Relaxed crystal structures

NbRhZn2 (Fm-3m), relaxed in r2SCAN:
{"group": "Fm-3m", "cell": {"a": 6.133}, "sites": [["Nb", "4a", 0, 0, 0], ["Rh", "4b", 0.5, 0.5, 0.5], ["Zn", "8c", 0.25, 0.25, 0.25]]}

CuZn2RhO4 (R-3m), relaxed in r2SCAN:
{"group": "R-3m", "cell": {"a": 3.179, "c": 32.367}, "sites": [["Rh", "3a", 0, 0, 0], ["Cu", "3b", 0, 0, 0.5], ["Zn", "6c", 0, 0, 0.2434], ["O", "6c", 0, 0, 0.3039], ["O", "6c", 0, 0, 0.4431]]}

CuZn3RhO5 (P3m1), relaxed in r2SCAN:
{"group": "P3m1", "cell": {"a": 3.185, "c": 13.435}, "sites": [["Rh", "1a", 0, 0, 0], ["O", "1b", "1/3", "2/3", 0.0708], ["Zn", "1b", "1/3", "2/3", 0.2162], ["O", "1c", "2/3", "1/3", 0.2666], ["Zn", "1c", "2/3", "1/3", 0.4134], ["O", "1a", 0, 0, 0.4614], ["Cu", "1a", 0, 0, 0.5985], ["O", "1a", 0, 0, 0.7357], ["Zn", "1c", "2/3", "1/3", 0.7831], ["O", "1c", "2/3", "1/3", 0.9289]]}

CuZn3RhO5 (P3m1), relaxed in r2SCAN:
{"group": "P3m1", "cell": {"a": 3.176, "c": 27.006}, "sites": [["Rh", "1a", 0, 0, 0], ["O", "1b", "1/3", "2/3", 0.0357], ["Zn", "1b", "1/3", "2/3", 0.1081], ["O", "1a", 0, 0, 0.1335], ["Zn", "1a", 0, 0, 0.2063], ["O", "1b", "1/3", "2/3", 0.2318], ["Zn", "1b", "1/3", "2/3", 0.3045], ["O", "1a", 0, 0, 0.33], ["Zn", "1a", 0, 0, 0.4027], ["O", "1b", "1/3", "2/3", 0.4282], ["Zn", "1b", "1/3", "2/3", 0.5009], ["O", "1a", 0, 0, 0.5265], ["Zn", "1a", 0, 0, 0.5993], ["O", "1b", "1/3", "2/3", 0.6235], ["Cu", "1b", "1/3", "2/3", 0.6918], ["O", "1b", "1/3", "2/3", 0.759], ["Rh", "1a", 0, 0, 0.7945], ["O", "1c", "2/3", "1/3", 0.83], ["Cu", "1c", "2/3", "1/3", 0.8973], ["O", "1c", "2/3", "1/3", 0.9647]]}
